Relaxed surfaces of MgCd4S5 (I-4)

Miller indices refer to the conventional cell with roughly a = 9.3 Å, c = 5.9 Å. A slab's termination, or an adsorbate's site, needn't be the most stable one. Unless it was free, the lattice is the bulk crystal's, which may come from another functional.

A (001) slab with Cd4S3 beyond the crystal's formula (16 Cd, 3 Mg and 18 S atoms, net moment 2 μB), relaxed in r2SCAN+rVV10:
37
Lattice="9.1748 0 0 0 9.1748 0 0 0 26.0017" pbc="T T F"
Cd 2.244 1.231 7.973
Cd 8.735 2.444 7.983
S 3.824 3.018 8.482
S 0.028 4.802 8.487
S 7.243 0.613 8.559
S 1.699 8.093 8.584
Cd 5.52 1.836 9.881
Cd 1.931 3.856 9.911
Mg 9.061 9.027 9.969
Cd 7.782 5.222 10.406
Cd 3.23 7.626 10.393
S 0.821 1.821 11.302
S 4.683 0.054 11.577
S 6.337 3.618 11.599
S 2.822 5.495 11.633
S 8.291 7.364 11.596
Cd 2.699 1.056 12.8
Cd 8.215 2.575 12.981
Mg 4.626 4.633 13.011
Cd 0.947 6.398 13.088
Cd 6.493 8.28 13.124
S 3.672 2.829 14.348
S 9.074 4.542 14.419
S 1.825 8.382 14.374
S 5.515 6.358 14.472
S 7.392 0.886 14.691
Cd 1.561 3.183 15.636
Cd 3.909 7.841 15.628
Mg 0.154 9.077 16.022
Cd 5.338 1.957 16.061
Cd 7.341 5.487 16.112
S 8.591 7.223 17.39
S 4.413 0.071 17.532
S 1.09 1.673 17.46
S 6.154 3.822 17.54
Cd 7.945 2.241 18.028
Cd 6.763 8.714 17.999

A (001) slab with Cd12S11 beyond the crystal's formula (20 Cd, 2 Mg and 21 S atoms, net moment 2 μB), relaxed in r2SCAN+rVV10:
43
Lattice="9.1748 0 0 0 9.1748 0 0 0 28.9047" pbc="T T F"
S 2.618 7.82 8.287
S 3.441 2.938 8.631
S 8.761 4.725 8.779
Cd 2.349 0.828 9.272
Cd 0.642 6.863 9.285
Cd 1.541 3.856 10.123
Cd 4.241 6.999 10.09
Cd 6.96 5.638 10.31
Cd 4.998 2.34 10.396
S 4.631 0.051 11.449
S 0.938 1.682 11.37
S 8.371 7.524 11.395
S 2.805 5.51 11.633
S 6.397 3.706 11.851
Cd 6.514 8.395 12.931
Cd 2.737 0.924 12.982
Cd 8.426 2.648 13.007
Cd 0.871 6.492 12.982
Mg 4.549 4.673 13.116
S 3.695 2.813 14.413
S 5.553 6.491 14.364
S 0.08 4.58 14.462
S 1.879 8.267 14.489
S 7.375 0.939 14.557
Mg 0.016 9.09 15.798
Cd 7.309 5.429 15.868
Cd 3.765 7.337 15.935
Cd 5.46 1.931 15.963
Cd 1.979 3.805 15.986
S 0.948 1.755 17.098
S 8.306 7.347 17.252
S 4.628 0.055 17.461
S 6.317 3.776 17.506
S 2.995 5.531 17.543
Cd 2.352 0.376 18.537
Cd 8.184 2.351 18.613
Cd 0.802 6.119 18.77
Cd 6.843 8.805 18.81
Cd 6.985 5.222 19.604
Cd 3.827 6.899 19.676
S 9.12 4.161 20.119
S 1.716 7.998 20.293
S 6.023 7.187 20.62

A (001) slab with Cd8S9 beyond the crystal's formula (16 Cd, 2 Mg and 19 S atoms, net moment 2 μB), relaxed in r2SCAN+rVV10:
37
Lattice="9.1748 0 0 0 9.1748 0 0 0 26.0936" pbc="T T F"
S 0.667 1.27 7.181
S 8.508 7.905 7.181
Cd 8.612 2.486 8.889
Cd 0.563 6.688 8.889
Cd 2.334 1.124 8.989
Cd 6.841 8.051 8.989
S 3.716 2.901 9.922
S 5.459 6.274 9.922
S 0 4.587 10.098
S 7.321 0.933 10.356
S 1.853 8.242 10.356
Cd 5.294 1.932 11.584
Cd 1.967 3.686 11.554
Cd 7.207 5.489 11.554
Cd 3.881 7.243 11.584
Mg 0 0 11.703
S 4.587 0 13.047
S 0.925 1.826 12.993
S 8.25 7.349 12.993
S 6.413 3.663 13.101
S 2.762 5.512 13.101
Mg 4.587 4.587 14.391
Cd 2.655 0.706 14.509
Cd 8.273 2.62 14.54
Cd 0.901 6.555 14.54
Cd 6.52 8.468 14.509
S 3.655 2.734 15.738
S 5.52 6.441 15.738
S 0 4.587 15.996
S 7.488 0.872 16.172
S 1.687 8.303 16.172
Cd 5.712 2.254 17.104
Cd 3.463 6.921 17.104
Cd 2.101 4.024 17.204
Cd 7.074 5.151 17.204
S 5.858 3.921 18.913
S 3.317 5.254 18.913

A (001) slab with Cd2S7 beyond the crystal's formula (14 Cd, 3 Mg and 22 S atoms), relaxed in r2SCAN+rVV10:
39
Lattice="9.1748 0 0 0 9.1748 0 0 0 28.9967" pbc="T T F"
Cd 8.884 2.396 9.665
S 2.192 1.234 9.766
S 7.271 0.655 10.068
S 0.153 4.733 10.075
S 4.149 3.708 10.155
S 1.706 8.483 10.243
S 5.09 5.546 10.288
Cd 5.586 1.911 11.433
Cd 1.9 3.67 11.616
Cd 7.389 5.234 11.581
Cd 3.569 7.225 11.555
Mg 8.921 9.086 11.678
S 4.533 0.008 12.832
S 0.756 1.773 13.004
S 8.175 7.223 13.005
S 6.371 3.574 13.212
S 2.689 5.482 13.191
Cd 2.661 0.786 14.359
Cd 6.317 8.272 14.384
Mg 4.541 4.564 14.496
Cd 0.76 6.328 14.599
Cd 8.24 2.675 14.665
S 3.542 2.718 15.762
S 5.456 6.391 15.822
S 7.256 0.775 16.031
S 1.815 8.188 15.972
S 9.033 4.558 16.171
Mg 9.137 8.933 17.322
Cd 5.321 1.917 17.367
Cd 1.828 3.599 17.43
Cd 3.782 7.4 17.438
Cd 7.136 5.604 17.586
S 0.579 1.724 18.745
S 3.492 5.096 18.729
S 5.334 4.152 18.84
S 4.297 0.172 18.929
S 8.385 7.297 18.942
S 7.836 2.221 19.23
Cd 6.646 8.926 19.312

A (001) slab with Cd2S7 beyond the crystal's formula (14 Cd, 3 Mg and 22 S atoms, net moment 2 μB), relaxed in r2SCAN+rVV10:
39
Lattice="9.1748 0 0 0 9.1748 0 0 0 28.9967" pbc="T T F"
S 2.135 1.062 9.688
Cd 8.819 2.419 9.739
S 7.234 0.651 10.075
S 0.127 4.744 10.085
S 4.099 3.654 10.157
S 5.081 5.515 10.194
S 1.689 8.388 10.315
Cd 5.556 1.936 11.448
Cd 1.914 3.779 11.63
Cd 7.324 5.262 11.566
Cd 3.712 7.159 11.577
Mg 8.869 9.084 11.687
S 4.526 0.012 12.83
S 0.764 1.792 12.934
S 8.128 7.236 13.026
S 6.384 3.582 13.223
S 2.693 5.536 13.239
Cd 2.627 0.772 14.329
Cd 6.301 8.329 14.431
Mg 4.553 4.572 14.496
Cd 8.273 2.676 14.642
Cd 0.724 6.349 14.602
S 3.498 2.726 15.705
S 5.453 6.412 15.82
S 1.819 8.189 15.971
S 7.254 0.831 16.082
S 9.042 4.552 16.173
Cd 5.227 1.947 17.348
Mg 9.139 8.915 17.31
Cd 1.912 3.755 17.402
Cd 3.766 7.351 17.461
Cd 7.123 5.589 17.568
S 0.686 1.725 18.682
S 5.393 4.117 18.832
S 3.53 5.1 18.825
S 4.299 0.168 18.918
S 8.397 7.284 18.926
Cd 6.634 8.885 19.245
S 8.018 2.179 19.32

A (001) slab with Cd2S7 beyond the crystal's formula (14 Cd, 3 Mg and 22 S atoms), relaxed in r2SCAN+rVV10:
39
Lattice="9.1748 0 0 0 9.1748 0 0 0 28.8953" pbc="T T F"
Cd 7.961 5.145 9.629
S 1.3 4 9.705
S 6.262 3.48 10.012
S 8.411 7.499 9.968
S 0.83 2.084 10.185
S 3.248 6.443 10.158
S 4.181 8.3 10.246
Mg 4.632 4.651 11.39
Cd 2.719 0.868 11.515
Cd 0.976 6.48 11.532
Cd 6.478 7.973 11.482
Cd 7.912 2.615 11.695
S 3.695 2.816 12.816
S 9.087 4.563 12.952
S 5.508 6.226 13.046
S 7.159 0.7 13.089
S 1.712 8.324 13.089
Cd 1.819 3.654 14.348
Cd 3.672 7.347 14.368
Mg 9.028 9.086 14.443
Cd 5.374 1.866 14.506
Cd 7.314 5.346 14.572
S 0.718 1.79 15.705
S 2.828 5.457 15.819
S 8.365 7.239 15.889
S 4.464 9.158 15.941
S 6.24 3.646 16.13
Cd 6.391 7.944 17.211
Cd 2.499 0.991 17.311
Cd 8.218 2.693 17.402
Cd 1.114 6.456 17.41
Mg 4.393 4.624 17.51
S 2.618 3.224 18.73
S 0.765 4.172 18.664
S 7.005 0.818 18.757
S 5.52 6.29 18.878
S 1.54 8.427 18.896
S 5.09 1.324 19.208
Cd 3.903 8.043 19.274

A (001) slab with Cd2S7 beyond the crystal's formula (14 Cd, 3 Mg and 22 S atoms, net moment 2 μB), relaxed in r2SCAN+rVV10:
39
Lattice="9.1748 0 0 0 9.1748 0 0 0 28.8953" pbc="T T F"
S 1.21 3.794 9.553
Cd 7.947 5.13 9.684
S 6.222 3.485 10.045
S 8.387 7.49 9.965
S 4.167 8.253 10.131
S 3.201 6.372 10.182
S 0.799 1.982 10.273
Mg 4.62 4.685 11.442
Cd 6.413 7.974 11.439
Cd 2.884 0.795 11.521
Cd 0.994 6.606 11.545
Cd 7.84 2.605 11.733
S 3.695 2.809 12.82
S 9.104 4.585 12.863
S 7.105 0.673 13.096
S 5.497 6.267 13.082
S 1.719 8.406 13.136
Cd 1.801 3.663 14.314
Cd 3.659 7.396 14.411
Mg 8.991 9.104 14.447
Cd 5.363 1.87 14.541
Cd 7.348 5.354 14.521
S 0.651 1.836 15.669
S 2.796 5.471 15.792
S 8.392 7.224 15.878
S 4.446 0.021 16.022
S 6.258 3.674 16.119
Cd 6.393 7.888 17.167
Cd 2.395 1.035 17.298
Cd 8.291 2.882 17.404
Cd 1.109 6.42 17.445
Mg 4.368 4.636 17.46
S 7.101 0.809 18.662
S 2.684 3.206 18.708
S 0.815 4.191 18.783
S 5.522 6.272 18.851
S 1.553 8.429 18.895
Cd 3.915 8.04 19.223
S 5.291 1.259 19.365

A (001) slab with Cd4S5 beyond the crystal's formula (16 Cd, 3 Mg and 20 S atoms, net moment 2 μB), relaxed in r2SCAN+rVV10:
39
Lattice="9.1748 0 0 0 9.1748 0 0 0 25.9828" pbc="T T F"
Cd 2.679 0.878 8.451
S 3.772 2.944 8.507
S 0 4.587 8.548
S 5.402 6.231 8.507
Cd 6.496 8.296 8.451
S 7.595 1.172 8.701
S 1.579 8.002 8.701
Cd 5.586 2.029 10.041
Cd 1.851 3.729 10.026
Cd 7.324 5.446 10.026
Cd 3.589 7.146 10.041
Mg 0 0 10.186
S 4.587 0 11.351
S 0.942 1.82 11.509
S 8.233 7.355 11.509
S 6.434 3.75 11.661
S 2.741 5.425 11.661
Cd 2.792 0.844 12.943
Cd 6.383 8.331 12.943
Cd 8.331 2.792 13.039
Mg 4.587 4.587 12.991
Cd 0.844 6.383 13.039
S 3.75 2.741 14.322
S 5.425 6.434 14.322
S 7.355 0.942 14.474
S 1.82 8.233 14.474
S 0 4.587 14.632
Mg 0 0 15.797
Cd 2.029 3.589 15.942
Cd 7.146 5.586 15.942
Cd 5.446 1.851 15.957
Cd 3.729 7.324 15.957
S 1.172 1.579 17.281
S 8.002 7.595 17.281
S 4.587 0 17.435
Cd 8.296 2.679 17.532
S 6.231 3.772 17.476
S 2.944 5.402 17.476
Cd 0.878 6.496 17.532

A (310) slab (32 Cd, 8 Mg and 40 S atoms), relaxed in r2SCAN+rVV10:
80
Lattice="5.8061 0 0 0 29.0132 0 0 0 25.9853" pbc="T T F"
S 4.234 24.846 6.932
S 4.493 20.594 7.539
S 1.472 6.142 7.628
Cd 3.364 22.799 7.788
S 1.385 1.926 7.996
S 4.474 16.512 8.235
Cd 0.293 4.023 8.395
Cd 5.626 7.548 8.505
Cd 3.328 18.706 8.514
S 1.5 27.051 8.585
Cd 0.031 24.998 8.743
Mg 0.208 28.962 8.767
S 4.478 12.605 8.859
Mg 3.286 14.7 9.094
S 1.502 23.003 9.523
Cd 0.036 20.972 9.618
Cd 2.665 6.387 9.899
S 4.021 8.606 9.871
Cd 3.019 11.065 9.912
S 4.192 4.385 9.988
Cd 2.778 2.179 10.069
S 1.478 18.904 10.158
Cd 0.022 16.868 10.322
S 4.273 0.216 10.416
Cd 2.808 27.006 10.643
S 1.548 14.804 10.732
Cd 5.732 12.933 11.079
S 4.373 25.126 11.068
S 1.229 10.707 11.504
Mg 2.918 23.2 11.484
S 4.348 21.223 11.733
Mg 5.591 8.765 11.811
S 1.117 6.715 11.865
Cd 5.573 4.542 12.133
S 1.342 2.587 12.199
Cd 2.94 19.18 12.243
Cd 5.699 0.446 12.449
S 4.464 17.131 12.466
S 1.431 27.529 12.832
Cd 2.885 15.217 12.914
Cd 5.788 25.401 13.071
S 4.334 13.089 13.153
Cd 2.796 11.159 13.537
S 1.561 23.487 13.52
Cd 0.037 21.439 13.742
S 4.245 9.018 13.786
Cd 2.67 7.063 13.852
S 4.02 4.89 14.12
Mg 2.688 2.841 14.174
S 1.445 19.395 14.252
S 4.132 0.899 14.481
Mg 0.015 17.418 14.501
S 1.47 15.493 14.917
Cd 2.829 27.685 14.906
Cd 5.711 13.613 15.343
S 4.451 25.815 15.253
S 1.37 11.389 15.569
Cd 2.925 23.75 15.663
S 4.381 21.715 15.827
Cd 5.681 9.427 15.916
S 1.289 7.22 15.997
Cd 0.116 0.54 16.073
S 1.118 2.999 16.114
Cd 5.568 5.219 16.087
Cd 2.939 19.646 16.367
S 4.405 17.615 16.462
Mg 0.382 25.919 16.891
S 1.575 28.013 17.126
Mg 3.111 11.657 17.219
Cd 2.934 15.621 17.242
S 4.403 13.567 17.401
Cd 2.723 4.057 17.48
Cd 0.425 21.913 17.471
Cd 3.196 7.582 17.591
S 1.571 24.106 17.75
S 4.288 9.679 17.989
Cd 0.461 17.82 18.197
S 4.375 5.463 18.357
S 1.59 20.024 18.446
S 1.331 15.773 19.053

A (110) slab (16 Cd, 4 Mg and 20 S atoms), relaxed in r2SCAN+rVV10 with the first 14 atoms held:
40
Lattice="7.1075 0 0 2.3644 10.5994 0 0 0 27.3551" pbc="T T F"
Cd 3.563 1.589 11.715
Cd 8.299 6.889 11.715
S 5.955 1.019 12.322
S 3.583 6.319 12.322
Cd 7.089 3.177 13.019
Cd 4.717 8.477 13.019
S 2.368 2.65 13.678
S 7.104 7.95 13.678
Cd 3.565 4.781 14.336
Cd 8.301 10.081 14.336
S 5.93 4.188 15.033
S 3.559 9.488 15.033
Cd 2.362 1.052 15.64
Cd 7.098 6.352 15.64
S 3.262 0.05 6.972
Cd 4.673 1.554 8.142
S 7.117 1.406 8.414
S 4.975 6.667 8.362
Cd 2.936 7.731 8.708
Cd 5.866 9.066 8.752
Cd 1.14 3.23 9.488
S 3.6 3.269 9.783
S 8.207 8.643 9.864
Mg 0.057 0.077 10.425
Mg 4.774 5.323 10.391
S 4.715 10.033 11.012
S 7.062 4.793 11.055
S 4.759 0.566 16.283
S 2.4 5.789 16.379
Mg 5.917 2.586 16.94
Mg 3.447 7.985 16.92
S 5.893 7.746 17.438
S 1.04 1.945 17.634
Cd 2.657 3.738 17.887
Cd 5.428 5.72 18.517
Cd 7.329 9.865 18.589
S 2.395 8.706 18.931
S 4.843 3.511 18.998
Cd 4.02 10.447 19.347
S 3.723 0.468 20.272

A (210) slab (32 Cd, 8 Mg and 40 S atoms), relaxed in r2SCAN+rVV10 with the first 38 atoms held:
80
Lattice="5.8061 0 0 0 20.5154 0 0 0 28.858" pbc="T T F"
Cd 2.908 2.055 11.333
Cd 2.898 6.136 11.348
S 4.304 16.471 11.346
S 4.355 8.206 11.352
Cd 2.898 10.276 11.355
S 4.405 12.315 11.41
Cd 2.908 14.357 11.37
Mg 2.903 18.464 11.352
S 4.304 20.457 11.358
S 1.502 18.458 13.345
S 1.452 2.052 13.403
Cd 5.801 4.122 13.407
Cd 0.005 8.203 13.422
S 1.401 10.316 13.397
Mg 0 12.309 13.403
S 1.401 14.302 13.409
Cd 0.005 16.416 13.385
Cd 5.801 20.497 13.4
S 1.502 6.161 13.462
S 4.304 4.162 15.449
Cd 2.908 10.261 15.436
S 4.405 12.303 15.396
S 4.405 0.006 15.513
Cd 2.908 2.048 15.473
Mg 2.903 6.155 15.455
S 4.304 8.148 15.461
Cd 2.898 14.342 15.451
S 4.355 16.412 15.455
Cd 2.898 18.483 15.458
S 1.502 6.149 17.448
Mg 0 0 17.506
S 1.401 1.993 17.512
Cd 0.005 4.107 17.488
Cd 5.801 8.188 17.503
S 1.452 10.258 17.506
Cd 5.801 12.328 17.51
Cd 0.005 16.409 17.525
S 1.401 18.522 17.5
S 4.454 -0.002 7.065
S 4.385 8.266 7.088
S 4.398 12.239 7.107
S 4.469 16.405 7.057
S 4.515 4.116 7.167
Mg 3.211 10.253 7.613
Cd 3.281 2.063 7.688
Cd 3.279 6.164 7.692
Cd 3.279 14.348 7.662
Cd 3.266 18.455 7.672
Mg 0.003 4.106 9.213
Cd 5.753 8.215 9.197
Cd 5.752 12.284 9.222
Cd 5.757 16.427 9.222
Cd 5.753 20.511 9.226
S 1.383 2.093 9.3
S 1.382 6.117 9.311
S 1.472 10.249 9.26
S 1.417 14.355 9.316
S 1.462 18.471 9.382
S 4.422 4.097 11.26
S 1.519 14.367 17.598
S 4.32 4.109 19.543
S 4.285 12.347 19.547
S 4.365 20.508 19.476
Cd 2.854 2.037 19.636
Cd 2.849 6.18 19.636
S 4.375 8.215 19.598
Mg 2.906 14.357 19.645
S 4.286 16.371 19.558
Cd 2.85 18.469 19.632
Cd 2.85 10.248 19.661
Cd 0.363 0.008 21.186
Cd 0.376 4.116 21.196
Mg 0.308 8.211 21.245
Cd 0.376 12.3 21.166
Cd 0.378 16.401 21.17
S 1.612 14.348 21.691
S 1.566 2.059 21.801
S 1.495 6.225 21.751
S 1.482 10.198 21.77
S 1.551 18.465 21.793

A (132) slab (32 Cd, 8 Mg and 40 S atoms), relaxed in r2SCAN+rVV10 with the first 38 atoms held:
80
Lattice="7.1075 0 0 -2.3644 16.7541 0 0 0 28.8754" pbc="T T F"
Cd 0.015 10.051 11.342
S 4.668 14.215 11.347
S 2.368 0.836 11.356
Cd 2.362 3.367 11.352
Cd 4.749 6.687 11.367
S 0.033 7.519 11.425
S 2.38 10.965 11.36
Mg 2.372 13.401 11.356
Cd 4.725 16.746 11.364
S 1.22 14.206 13.346
Cd 5.936 3.35 13.394
S 1.194 4.265 13.412
Mg 1.186 6.701 13.409
S 3.482 7.514 13.399
Cd 3.539 10.046 13.416
S -1.182 10.889 13.409
Cd -1.188 13.42 13.404
Cd 1.199 16.741 13.419
S 5.955 0.818 13.477
S 0.034 7.505 15.399
Cd 2.386 13.404 15.446
Mg 0 0 15.461
S 2.296 0.813 15.451
Cd 2.353 3.345 15.469
S 4.739 4.189 15.461
Cd 4.734 6.72 15.457
Cd 0.013 10.04 15.472
S 2.405 10.872 15.529
S 4.751 14.318 15.464
Cd 3.548 0.019 17.509
S 5.956 0.804 17.451
Cd 5.935 3.339 17.524
Cd 1.2 6.703 17.498
S 3.566 7.617 17.516
Mg 3.557 10.053 17.513
S -1.254 10.867 17.503
Cd -1.197 13.399 17.521
S 1.189 14.242 17.513
S 2.456 0.766 7.056
S 0.075 7.567 7.103
S 2.361 10.817 7.092
S 4.823 14.17 7.074
S 4.868 4.095 7.165
Mg 0.25 9.872 7.614
Cd 2.678 3.131 7.69
Cd 5.062 6.48 7.676
Cd 2.661 13.177 7.677
Cd -2.072 16.54 7.672
Cd 3.522 0.019 9.209
Mg 5.924 3.348 9.214
Cd 1.13 6.74 9.227
Cd 3.499 10.087 9.215
Cd -1.214 13.417 9.231
S 5.906 0.906 9.314
S 1.105 4.193 9.3
S 3.531 7.554 9.323
S -1.183 10.87 9.257
S 1.191 14.238 9.39
S 4.786 4.141 11.26
S 1.234 4.161 17.616
S -0.025 7.571 19.548
S 2.384 10.873 19.486
Cd 7.076 0.027 19.631
S 2.355 0.915 19.558
S 4.663 4.19 19.553
Cd -0.037 10.114 19.647
S 4.744 14.238 19.617
Mg 2.371 3.355 19.657
Cd 4.69 6.734 19.658
Cd 2.334 13.408 19.657
Cd 6.23 3.137 21.178
Cd 1.498 6.488 21.187
Cd 3.878 9.852 21.205
Cd 1.476 16.525 21.198
Mg -0.927 13.232 21.251
S 1.31 4.099 21.705
S 6.003 0.768 21.787
S 3.646 7.491 21.825
S -1.1 10.929 21.772
S 1.191 14.16 21.765
